Relaxed surfaces of ZrNCl (R-3m)

Miller indices refer to the conventional cell with roughly a = 3.6 Å, c = 27.6 Å. A slab's termination, or an adsorbate's site, needn't be the most stable one. Unless it was free, the lattice is the bulk crystal's, which may come from another functional.

A (0001) slab (4 Cl, 4 N and 4 Zr atoms), relaxed in r2SCAN+rVV10:
12
Lattice="3.6046 0 0 -1.8023 3.1217 0 0 0 30.4451" pbc="T T F"
Cl 0 0 7.5
Zr 0 2.081 9.301
N 1.802 1.041 9.754
N 0 2.081 11.468
Zr 1.802 1.041 11.921
Cl 0 0 13.722
Cl 0 2.081 16.723
Zr 1.802 1.041 18.524
N 0 0 18.978
N 1.802 1.041 20.691
Zr 0 0 21.144
Cl 0 2.081 22.945

A (0001) slab (6 Cl, 6 N and 6 Zr atoms), relaxed in r2SCAN+rVV10 with the first 6 atoms held:
18
Lattice="3.6046 0 0 -1.8023 3.1217 0 0 0 39.6685" pbc="T T F"
Cl 0 2.081 16.723
Zr 1.802 1.041 18.524
N 0 0 18.978
N 1.802 1.041 20.691
Zr 0 0 21.144
Cl 0 2.081 22.945
Cl 0 0 7.5
Zr 0 2.081 9.301
N 1.802 1.041 9.754
N 0 2.081 11.468
Zr 1.802 1.041 11.921
Cl 0 0 13.722
Cl 1.802 1.041 25.947
Zr 0 0 27.748
N 0 2.081 28.201
N 0 0 29.915
Zr 0 2.081 30.368
Cl 1.802 1.041 32.169
